Relaxed structures from a DFT study of these cases:
- an In vacancy near the interface of amorphous HfO2 on amorphous In3GaZn2O8
- an In vacancy with added H near the interface of amorphous HfO2 on amorphous In3GaZn2O8

They can include metastable forms and reference structures, such as a clean host or a free molecule. Learned potentials proposed many of the starting structures, and made any amorphous part.

A periodic cell (Ga10Hf40In29O160Zn20, net moment 1 μB), relaxed in r2SCAN:
259
Lattice="11 0 0 0 11 0 0 0 26.6804" pbc="T T T"
In 1.72 9.222 0.244
O 4.357 5.723 0.321
O 5.068 0.001 0.492
Ga 0.827 4.065 0.738
O 3.473 8.243 0.716
O 10.502 5.382 0.925
In 9.625 1.806 0.964
Zn 5.091 1.864 1.065
O 0.4 7.774 1.131
O 7.001 5.27 1.433
Zn 6.893 7.347 1.394
O 7.394 9.647 1.476
O 8.838 7.327 1.555
In 9.582 9.38 1.797
In 1.904 0.938 1.89
O 0.587 2.583 1.913
In 4.878 9.492 1.929
O 0.674 10.218 1.868
O 1.939 5.052 1.952
In 3.652 6.499 2.094
Zn 7.205 0.402 2.278
In 8.882 5.261 2.349
O 3.576 2.142 2.382
Ga 0.722 6.438 2.409
O 9.207 0.394 2.52
O 6.42 2.255 2.523
Zn 5.923 4.1 2.48
O 9.128 3.184 2.771
O 5.393 7.597 2.757
O 3.126 10.405 2.866
Zn 3.007 3.779 3.227
O 2.107 7.329 3.297
O 4.579 5.01 3.464
O 5.77 10.685 3.549
In 1.509 9.255 3.63
O 10.496 5.931 3.68
Zn 4.215 0.834 3.813
O 10.227 9.057 3.88
Zn 7.753 2.368 3.984
In 10.959 3.33 3.986
O 7.883 5.641 4.224
O 0.607 1.258 4.312
In 9.915 0.053 4.589
In 5.755 6.582 4.647
O 1.825 3.937 4.707
In 9.258 7.361 4.748
O 7.99 0.651 5.022
O 7.281 8.069 5.004
In 6.603 9.934 5.342
O 3.482 1.365 5.464
O 9.737 3.656 5.634
O 3.799 6.945 5.647
O 1.842 9.468 5.65
O 7.012 3.05 5.675
Ga 8.051 4.62 5.806
In 2.547 5.281 6.097
In 1.514 1.084 6.218
O 6.268 5.41 6.285
Ga 3.284 8.523 6.428
O 4.703 9.729 6.357
O 9.992 7.963 6.613
O 10.643 10.967 6.605
Zn 5.378 3.596 6.766
Ga 4.233 0.454 6.894
In 7.553 1.436 7.034
Zn 0.489 9.141 7.123
O 0.894 5.516 7.306
O 7.302 10.375 7.276
O 3.718 4.232 7.416
O 8.753 5.379 7.422
O 5.492 1.649 7.462
In 10.502 3.959 7.659
O 2.695 0.303 7.871
O 0.797 2.255 7.896
Zn 6.579 6.055 8.046
Ga 9.25 7.066 7.99
O 2.359 8.265 8.031
O 9.004 2.383 8.116
In 10.291 0.647 8.579
O 4.834 6.934 8.604
Zn 1.513 6.614 8.772
O 7.621 7.54 8.822
O 6.201 4.38 9.022
In 6.863 9.599 9.115
O 0.441 9.795 9.059
Zn 2.064 2.022 9.348
O 10.544 7.129 9.393
Zn 5.306 1.303 9.491
In 4.127 4.544 9.481
In 2.663 9.848 9.512
O 4.833 10.374 9.618
O 7.166 1.44 9.748
O 8.87 10.154 9.7
O 3.917 2.514 9.848
In 7.926 3.493 9.823
O 9.972 4.33 9.786
O 4.973 7.333 9.869
O 2.563 5.757 10.105
Ga 10.207 8.933 10.217
O 10.342 1.233 10.544
O 2.27 0.559 10.691
Ga 9.768 5.973 10.816
O 1.614 3.072 11.149
In 6.929 7.151 11.14
In 8.38 0.688 11.246
O 7.977 5.359 11.211
O 6.533 9.18 11.187
O 9.082 7.76 11.338
In 10.609 3.079 11.639
O 3.164 9.142 11.561
Ga 4.896 9.991 11.631
Zn 0.717 0.361 11.772
O 8.507 2.791 11.816
In 3.515 1.975 11.916
O 0.038 9.494 11.881
O 4.032 4.136 12.028
In 2.067 4.955 11.977
O 5.334 0.817 12.207
O 10.897 5.362 12.152
O 5.486 6.766 12.615
In 1.619 8.404 12.839
Zn 8.074 4.314 12.959
O 8.143 10.709 13.022
O 10.828 1.45 13.131
Ga 4.994 5.129 13.208
In 9.266 8.848 13.153
O 2.259 6.488 13.461
O 2.614 1.031 13.579
O 5.122 9.796 13.648
O 6.384 4.058 13.744
O 1.19 3.92 13.883
O 10.822 7.642 13.905
Zn 5.894 8.014 14.039
O 7.789 7.834 14.119
Hf 6.326 0.375 14.192
O 9.29 4.715 14.384
Hf 0.138 5.696 14.37
Zn 3.374 10.435 14.408
Zn 9.758 0.723 14.676
Hf 1.172 2.074 14.656
O 2.323 8.782 14.797
O 4.345 5.294 14.974
O 5.24 1.918 15.061
O 8.04 0.439 15.384
Hf 3.162 6.947 15.425
O 0.452 10.91 15.362
Zn 8.364 6.754 15.546
O 10.402 2.429 15.635
Hf 5.858 3.909 15.724
O 4.929 7.938 15.718
O 1.56 5.82 15.962
O 5.792 10.722 16.125
O 2.453 2.419 16.2
O 10.08 6.017 16.25
O 7.01 5.462 16.327
O 3.077 10.786 16.339
O 7.532 2.834 16.351
Hf 9.29 3.934 16.378
Hf 1.347 9.747 16.663
Hf 4.351 1.245 16.823
O 7.657 7.938 17.061
Hf 5.829 8.941 17.216
Hf 7.812 0.957 17.309
O 4.696 3.406 17.301
O 2.53 7.811 17.353
O 10.821 8.312 17.396
O 0.12 4.103 17.593
O 9.495 10.694 17.646
Hf 0.66 6.44 17.706
Hf 2.001 3.328 17.897
O 8.646 4.664 18.188
O 5.953 1.284 18.278
O 9.232 2.07 18.282
Hf 7.101 6.029 18.314
Hf 9.047 8.824 18.334
O 5.318 7.386 18.439
O 4.504 9.897 18.54
O 7.238 10.049 18.513
O 1.288 10.674 18.483
O 3.364 1.908 18.66
O 2.19 5.16 18.76
O 0.889 2.138 19.122
Hf 10.482 0.561 19.238
O 5.995 4.816 19.307
Hf 3.595 8.14 19.343
Hf 5.242 3.01 19.412
Hf 10.044 3.674 19.426
O 10.68 5.861 19.517
O 8.356 7.19 19.485
O 1.467 7.705 19.749
O 10.006 9.493 20.006
Hf 5.918 10.714 20.038
Hf 2.506 0.668 20.063
O 6.82 2.424 20.486
O 4.518 1.04 20.709
O 9.822 1.938 20.721
O 8.701 4.5 20.718
Hf 1.525 5.767 20.66
O 3.621 6.598 20.67
O 2.727 9.695 20.723
O 5.12 9.061 20.933
O 0.649 0.18 21.007
O 0.475 3.988 21.05
O 4.297 3.696 21.122
Hf 9.293 6.342 21.136
Hf 0.707 9.071 21.192
O 7.359 10.678 21.384
O 2.304 1.927 21.696
O 0.097 6.97 21.899
Hf 7.488 3.464 21.977
Hf 0.322 2.139 22.073
O 8.029 7.611 22.088
Hf 4.404 5.489 22.204
O 6.418 5.192 22.374
O 2.264 5.623 22.548
Hf 4.148 2.147 22.628
Hf 3.914 9.125 22.572
Hf 8.207 9.525 22.66
O 1.964 8.553 22.819
O 10.221 9.397 22.799
O 4.189 0.028 23.1
O 8.863 5.363 23.079
O 6.187 2.349 23.243
O 8.889 2.607 23.279
O 4.807 7.356 23.277
O 4.039 4.047 23.615
O 0.604 0.662 23.72
O 0.43 3.243 23.814
Hf 7.263 6.579 23.793
Hf 1.345 6.858 23.824
O 7.274 8.641 24.266
O 8.613 10.915 24.256
O 3.208 1.834 24.544
Hf 9.717 4.201 24.542
Hf 7.52 1.704 24.674
Hf 10.504 10.245 24.689
O 6.135 0.179 24.906
O 10.935 5.894 24.916
O 3.749 9.19 24.85
O 5.764 5.779 24.992
O 2.8 6.293 25.058
Hf 4.127 0.114 25.235
O 0.575 8.491 25.236
Hf 1.167 1.894 25.252
O 8.045 3.501 25.497
O 8.405 6.253 25.489
Hf 3.861 4.296 25.586
Hf 4.489 7.365 25.57
Hf 7.276 9.886 26.069
O 10.84 0.57 26.198
O 10.596 3.118 26.204
O 9.285 9.148 26.223
O 5.301 3.124 26.326
O 2.175 3.486 26.289
Zn 6.754 4.672 26.304
Hf 10.024 7.104 26.357
O 2.381 0.284 26.479
O 7.925 0.951 26.645
O 6.033 8.281 26.559

A periodic cell (Ga10Hf40In29O160Zn20, net moment 1 μB), relaxed in r2SCAN:
259
Lattice="11 0 0 0 11 0 0 0 26.6804" pbc="T T T"
In 1.725 9.22 0.24
O 4.356 5.723 0.321
O 5.075 10.997 0.487
Ga 0.827 4.068 0.737
O 3.476 8.241 0.716
O 10.502 5.382 0.919
In 9.619 1.808 0.967
Zn 5.112 1.861 1.07
O 0.406 7.772 1.127
O 7.003 5.265 1.435
Zn 6.894 7.341 1.4
O 7.393 9.654 1.479
O 8.839 7.328 1.55
In 9.581 9.383 1.795
In 1.911 0.939 1.882
O 0.59 2.581 1.908
O 1.944 5.053 1.949
In 4.886 9.488 1.93
O 0.672 10.222 1.853
In 3.66 6.496 2.102
Zn 7.209 0.394 2.317
In 8.888 5.254 2.347
O 3.584 2.142 2.375
Ga 0.73 6.439 2.408
O 9.208 0.394 2.526
O 6.426 2.248 2.542
Zn 5.942 4.096 2.503
O 9.129 3.175 2.766
O 5.399 7.594 2.763
O 3.128 10.403 2.85
Zn 3.02 3.776 3.228
O 2.112 7.336 3.295
O 4.588 5.009 3.469
In 1.504 9.262 3.613
O 5.769 10.674 3.56
O 10.501 5.93 3.672
Zn 4.217 0.83 3.808
O 10.231 9.056 3.869
Zn 7.765 2.365 4.011
In 10.973 3.31 3.976
O 7.888 5.626 4.22
O 0.611 1.238 4.306
In 9.914 0.044 4.598
O 1.829 3.942 4.697
In 5.769 6.574 4.665
In 9.268 7.355 4.738
O 7.991 0.635 5.043
O 7.298 8.067 4.989
In 6.609 9.923 5.357
O 3.473 1.355 5.454
O 9.752 3.627 5.617
O 3.803 6.942 5.643
O 1.845 9.498 5.628
O 7.033 3.039 5.705
Ga 8.071 4.606 5.804
In 2.556 5.27 6.101
In 1.517 1.048 6.214
O 6.31 5.423 6.307
O 4.697 9.726 6.342
Ga 3.274 8.531 6.389
O 10.051 7.936 6.587
O 10.645 10.945 6.611
Zn 5.423 3.626 6.839
Ga 4.239 0.456 6.878
In 7.546 1.409 7.074
Zn 0.513 9.132 7.128
O 0.91 5.492 7.327
O 7.258 10.351 7.308
O 3.723 4.237 7.424
O 8.811 5.354 7.405
O 5.484 1.651 7.459
In 10.518 3.929 7.645
O 2.713 0.289 7.873
O 0.81 2.23 7.896
Ga 9.315 7.046 7.97
O 2.349 8.259 7.995
O 9.029 2.362 8.112
Zn 6.688 6.029 8.089
In 10.296 0.63 8.583
O 4.905 6.735 8.706
Zn 1.515 6.617 8.78
O 7.72 7.499 8.801
O 6.212 4.323 8.968
In 6.783 9.424 9.088
O 0.454 9.793 9.072
O 4.876 7.968 9.172
Zn 2.092 2.03 9.335
O 10.571 7.126 9.408
Zn 5.306 1.352 9.477
In 4.122 4.62 9.476
In 2.699 9.842 9.509
O 7.166 1.482 9.736
O 8.831 10.113 9.703
O 4.835 10.465 9.699
In 7.931 3.493 9.822
O 9.961 4.322 9.796
O 3.921 2.575 9.856
O 2.549 5.808 10.154
Ga 10.211 8.942 10.222
O 10.323 1.201 10.553
O 2.287 0.569 10.687
Ga 9.785 5.969 10.809
O 1.593 3.072 11.146
In 8.342 0.65 11.208
O 6.483 9.101 11.183
O 7.988 5.379 11.254
O 9.181 7.773 11.401
In 10.591 3.056 11.624
In 7.114 7.211 11.622
O 3.175 9.145 11.567
Ga 4.9 10.009 11.635
Zn 0.735 0.374 11.768
O 8.494 2.764 11.821
In 3.524 1.981 11.905
O 0.072 9.511 11.897
In 2.039 4.949 11.985
O 3.995 4.125 12.073
O 5.364 0.836 12.246
O 10.884 5.363 12.174
O 5.345 6.789 12.637
In 1.64 8.403 12.835
Zn 8.075 4.262 12.971
O 8.128 10.675 13.007
O 10.838 1.456 13.138
Ga 4.94 5.128 13.241
In 9.336 8.914 13.209
O 2.225 6.487 13.484
O 2.623 1.049 13.578
O 5.119 9.811 13.662
O 6.372 4.105 13.757
O 1.188 3.936 13.904
O 7.737 7.705 13.886
O 10.821 7.676 13.966
Zn 5.818 8.026 14.085
Hf 6.321 0.399 14.188
O 9.265 4.735 14.396
Hf 0.129 5.707 14.378
Zn 3.364 10.453 14.408
Zn 9.77 0.754 14.69
Hf 1.181 2.092 14.653
O 2.332 8.79 14.798
O 4.32 5.294 15.014
O 5.235 1.934 15.071
O 8.046 0.458 15.365
Hf 3.139 6.95 15.446
O 0.448 10.908 15.362
Zn 8.317 6.733 15.469
O 10.41 2.446 15.639
Hf 5.848 3.914 15.735
O 4.911 7.942 15.753
O 1.542 5.821 15.976
O 5.806 10.739 16.132
O 2.453 2.425 16.207
O 7.528 2.845 16.348
O 6.992 5.481 16.323
O 10.056 6.032 16.25
O 3.08 10.793 16.341
Hf 9.288 3.946 16.386
Hf 1.349 9.752 16.664
Hf 4.346 1.254 16.834
O 7.67 7.978 16.977
Hf 5.83 8.964 17.229
Hf 7.804 0.965 17.301
O 4.693 3.413 17.314
O 2.526 7.815 17.359
O 10.824 8.323 17.39
O 0.109 4.114 17.601
O 9.485 10.705 17.634
Hf 0.643 6.447 17.714
Hf 1.991 3.335 17.902
O 8.632 4.669 18.188
O 5.953 1.291 18.284
O 9.222 2.076 18.279
Hf 7.089 6.038 18.308
Hf 9.044 8.829 18.31
O 5.335 7.406 18.45
O 4.497 9.912 18.543
O 7.234 10.047 18.518
O 1.283 10.684 18.479
O 3.358 1.916 18.666
O 2.181 5.167 18.763
O 0.88 2.143 19.12
Hf 10.474 0.566 19.234
O 5.995 4.826 19.305
Hf 5.238 3.019 19.419
Hf 10.032 3.679 19.43
Hf 3.594 8.15 19.353
O 10.668 5.869 19.518
O 8.349 7.204 19.458
O 1.462 7.709 19.75
O 10.005 9.497 19.987
Hf 5.915 10.724 20.045
Hf 2.499 0.674 20.066
O 6.817 2.435 20.489
O 4.513 1.048 20.712
O 9.815 1.943 20.718
O 8.691 4.512 20.716
Hf 1.517 5.773 20.663
O 3.619 6.604 20.67
O 2.719 9.7 20.721
O 5.112 9.07 20.933
O 0.64 0.185 21.004
O 0.466 3.994 21.047
O 4.291 3.705 21.123
Hf 9.283 6.354 21.131
Hf 0.698 9.077 21.19
O 7.354 10.688 21.388
O 2.296 1.933 21.695
O 0.087 6.976 21.896
Hf 7.485 3.474 21.983
Hf 0.313 2.143 22.074
O 8.017 7.619 22.079
Hf 4.399 5.497 22.21
O 6.412 5.199 22.376
O 2.259 5.63 22.547
Hf 4.142 2.154 22.631
Hf 3.907 9.13 22.578
Hf 8.2 9.531 22.663
O 1.958 8.558 22.816
O 10.214 9.401 22.793
O 4.183 0.033 23.099
O 8.861 5.37 23.074
O 6.182 2.356 23.241
O 8.888 2.613 23.276
O 4.803 7.362 23.276
O 4.035 4.054 23.616
O 0.598 0.667 23.716
O 0.426 3.248 23.812
Hf 7.261 6.583 23.795
Hf 1.343 6.864 23.828
O 7.272 8.643 24.268
O 8.612 10.92 24.252
O 3.206 1.84 24.542
Hf 9.714 4.209 24.544
Hf 7.518 1.707 24.673
Hf 10.5 10.249 24.689
O 6.133 0.182 24.9
O 10.934 5.898 24.915
O 3.748 9.194 24.851
O 5.764 5.783 24.992
O 2.799 6.299 25.057
Hf 4.127 0.12 25.236
O 0.573 8.496 25.233
Hf 1.161 1.898 25.251
O 8.039 3.508 25.49
O 8.407 6.253 25.484
Hf 3.861 4.296 25.59
Hf 4.489 7.368 25.576
Hf 7.27 9.894 26.076
O 10.836 0.574 26.194
O 10.591 3.12 26.202
O 9.281 9.152 26.222
O 5.301 3.118 26.323
O 2.172 3.489 26.285
Zn 6.748 4.672 26.308
Hf 10.021 7.108 26.359
O 2.38 0.286 26.473
O 7.924 0.957 26.638
O 6.036 8.28 26.564

A periodic cell (Ga10Hf40In29O160Zn20, charge -1), relaxed in r2SCAN:
259
Lattice="11 0 0 0 11 0 0 0 26.6804" pbc="T T T"
In 1.733 9.236 0.245
O 4.35 5.719 0.315
O 5.072 10.997 0.495
Ga 0.845 4.069 0.744
O 3.479 8.241 0.709
O 10.523 5.39 0.919
In 9.632 1.819 0.961
Zn 5.101 1.862 1.063
O 0.402 7.786 1.123
O 7.011 5.279 1.424
Zn 6.91 7.368 1.4
O 7.42 9.647 1.466
O 8.855 7.33 1.562
In 9.606 9.386 1.799
In 1.902 0.952 1.943
O 0.583 2.592 1.905
In 4.881 9.487 1.935
O 0.699 10.221 1.87
O 1.94 5.024 2.001
In 3.666 6.478 2.1
Zn 7.24 0.402 2.287
In 8.889 5.263 2.343
O 3.583 2.164 2.374
Ga 0.736 6.445 2.395
O 9.24 0.401 2.507
O 6.431 2.246 2.535
Zn 5.946 4.089 2.46
O 5.396 7.588 2.736
O 9.139 3.192 2.764
O 3.144 10.409 2.886
Zn 3.034 3.771 3.32
O 2.126 7.34 3.256
O 4.607 4.991 3.445
O 5.809 10.683 3.528
In 1.53 9.253 3.643
O 10.516 5.92 3.67
Zn 4.283 0.858 3.767
O 10.261 9.084 3.877
Zn 7.774 2.398 4.003
In 10.979 3.382 3.981
O 7.893 5.612 4.225
O 0.675 1.286 4.266
In 9.976 0.1 4.582
In 5.797 6.564 4.63
In 9.277 7.367 4.718
O 1.856 3.854 4.823
O 7.311 8.087 4.852
O 8.042 0.673 5.003
In 6.663 9.931 5.323
O 3.537 1.396 5.403
O 9.768 3.663 5.639
O 3.856 6.857 5.598
O 7.071 3.063 5.71
O 1.829 9.262 5.67
Ga 8.067 4.653 5.855
In 1.584 1.357 6.202
In 2.619 5.233 6.238
O 4.724 9.687 6.245
O 6.321 5.497 6.337
Ga 3.339 8.429 6.373
O 10.763 0.102 6.585
O 9.903 8.063 6.568
Ga 4.249 0.406 6.792
Zn 5.505 3.546 6.844
Zn 0.41 9.205 7.019
In 7.629 1.414 7.06
O 7.403 10.343 7.222
O 0.92 5.676 7.278
O 5.541 1.514 7.422
O 3.827 4.123 7.445
O 8.822 5.422 7.4
In 10.548 4.099 7.641
O 2.703 0.286 7.748
O 0.894 2.425 7.913
Ga 9.152 7.155 7.946
O 9.103 2.335 8.145
Zn 6.363 6.143 8.101
O 2.741 8.08 8.083
In 10.479 0.689 8.604
O 6.383 3.975 8.738
O 7.542 7.653 8.714
Zn 1.563 6.665 8.945
O 0.576 9.741 8.968
In 7.008 9.751 9.142
In 2.74 9.802 9.242
O 10.437 7.13 9.305
Zn 5.323 1.343 9.425
Zn 2.048 2.979 9.356
In 4.441 4.534 9.558
O 2.366 4.964 9.623
O 7.197 1.088 9.699
O 5.283 6.416 9.655
O 9.073 10.143 9.685
O 4.789 10.373 9.677
In 8.071 3.455 9.765
O 10.073 4.328 9.783
O 3.919 2.465 9.955
Ga 10.345 8.854 10.211
O 10.55 1.254 10.575
Ga 9.759 5.977 10.793
O 1.669 7.312 10.901
In 6.785 7.082 10.968
O 7.961 5.314 11.145
O 6.568 9.168 11.147
O 2.483 10.83 11.132
In 8.556 0.652 11.234
O 1.674 2.977 11.326
O 9.047 7.717 11.301
Ga 5.1 10.208 11.623
O 8.54 2.751 11.744
In 2.037 5.262 11.678
In 10.666 3.103 11.798
Zn 0.739 0.352 11.906
O 10.928 9.548 11.922
O 3.99 4.324 11.982
O 3.162 9.818 11.993
In 3.587 2.176 12.051
O 10.863 5.278 12.157
O 5.401 0.981 12.271
O 5.481 6.85 12.632
In 1.451 8.233 12.745
Zn 8.038 4.303 12.899
O 8.12 10.738 13.011
In 9.185 8.807 13.091
O 10.761 1.415 13.19
Ga 4.974 5.221 13.218
O 2.207 6.36 13.549
O 2.598 1.115 13.573
O 5.201 9.857 13.632
O 6.338 4.072 13.702
O 10.721 7.555 13.881
O 1.042 3.823 13.971
Zn 5.907 8.065 14.047
Hf 6.355 0.414 14.215
O 7.781 7.932 14.248
Zn 3.314 10.402 14.255
O 9.242 4.659 14.378
Hf 0.144 5.627 14.372
Zn 9.74 0.642 14.712
Hf 1.128 2.019 14.733
O 2.28 8.742 14.692
O 4.357 5.31 14.995
O 5.205 1.935 15.067
O 8.04 0.373 15.418
Hf 3.121 6.938 15.397
O 0.451 10.88 15.367
Zn 8.389 6.742 15.547
O 10.338 2.347 15.719
Hf 5.837 3.909 15.706
O 4.882 7.974 15.698
O 1.561 5.785 16.007
O 2.445 2.409 16.231
O 5.798 10.758 16.163
O 7.501 2.8 16.34
O 7.016 5.441 16.321
O 10.07 5.973 16.252
O 3.082 10.766 16.253
Hf 9.258 3.9 16.368
Hf 1.381 9.723 16.648
Hf 4.33 1.233 16.816
O 7.628 7.916 17.089
Hf 5.806 8.935 17.194
Hf 7.788 0.935 17.324
O 4.701 3.408 17.303
O 2.498 7.838 17.334
O 10.793 8.295 17.391
O 0.1 4.08 17.612
Hf 0.629 6.43 17.702
O 9.482 10.683 17.659
Hf 1.984 3.333 17.912
O 8.621 4.639 18.193
O 5.935 1.282 18.303
O 9.193 2.046 18.327
Hf 7.093 6.021 18.303
Hf 9.031 8.814 18.331
O 5.286 7.388 18.425
O 4.476 9.904 18.528
O 7.222 10.042 18.517
O 1.291 10.663 18.467
O 3.356 1.915 18.667
O 2.178 5.164 18.772
O 0.88 2.122 19.131
Hf 10.473 0.549 19.239
O 5.974 4.831 19.315
Hf 3.579 8.143 19.331
Hf 5.234 3.017 19.405
Hf 10.022 3.657 19.43
O 10.664 5.853 19.524
O 8.344 7.175 19.489
O 1.452 7.703 19.749
O 9.994 9.482 20.011
Hf 5.905 10.712 20.029
Hf 2.5 0.663 20.056
O 6.807 2.441 20.498
O 4.509 1.036 20.714
O 9.819 1.923 20.738
O 8.697 4.496 20.73
Hf 1.511 5.766 20.659
O 3.608 6.607 20.672
O 2.72 9.691 20.723
O 5.109 9.056 20.921
O 0.647 0.17 21.004
O 4.282 3.696 21.12
O 0.47 3.981 21.051
Hf 9.285 6.34 21.135
Hf 0.701 9.067 21.19
O 7.341 10.68 21.384
O 2.301 1.919 21.695
O 0.087 6.97 21.903
Hf 7.478 3.472 21.988
Hf 0.324 2.134 22.072
O 8.027 7.617 22.089
Hf 4.397 5.491 22.193
O 6.41 5.201 22.373
O 2.258 5.622 22.547
Hf 4.145 2.145 22.623
Hf 3.911 9.124 22.565
Hf 8.206 9.533 22.656
O 1.962 8.552 22.818
O 10.22 9.401 22.8
O 4.188 0.025 23.102
O 8.852 5.366 23.088
O 6.181 2.354 23.253
O 8.883 2.61 23.285
O 4.807 7.36 23.275
O 4.038 4.05 23.608
O 0.611 0.662 23.724
O 0.431 3.24 23.813
Hf 7.256 6.589 23.793
Hf 1.346 6.86 23.822
O 7.271 8.652 24.26
O 8.613 10.922 24.255
O 3.214 1.838 24.543
Hf 9.725 4.197 24.537
Hf 7.518 1.71 24.682
Hf 10.505 10.246 24.688
O 6.134 0.185 24.91
O 10.929 5.9 24.909
O 3.744 9.193 24.852
O 5.76 5.78 24.991
O 2.801 6.296 25.053
Hf 4.127 0.115 25.238
O 0.581 8.496 25.235
Hf 1.173 1.892 25.261
O 8.055 3.507 25.505
O 8.396 6.276 25.494
Hf 3.874 4.293 25.579
Hf 4.484 7.37 25.576
Hf 7.281 9.89 26.069
O 10.841 0.57 26.197
O 10.605 3.123 26.201
O 9.29 9.149 26.215
O 5.316 3.121 26.32
O 2.18 3.5 26.28
Zn 6.766 4.688 26.298
Hf 10.028 7.112 26.352
O 2.387 0.302 26.487
O 7.928 0.959 26.646
O 6.041 8.282 26.551
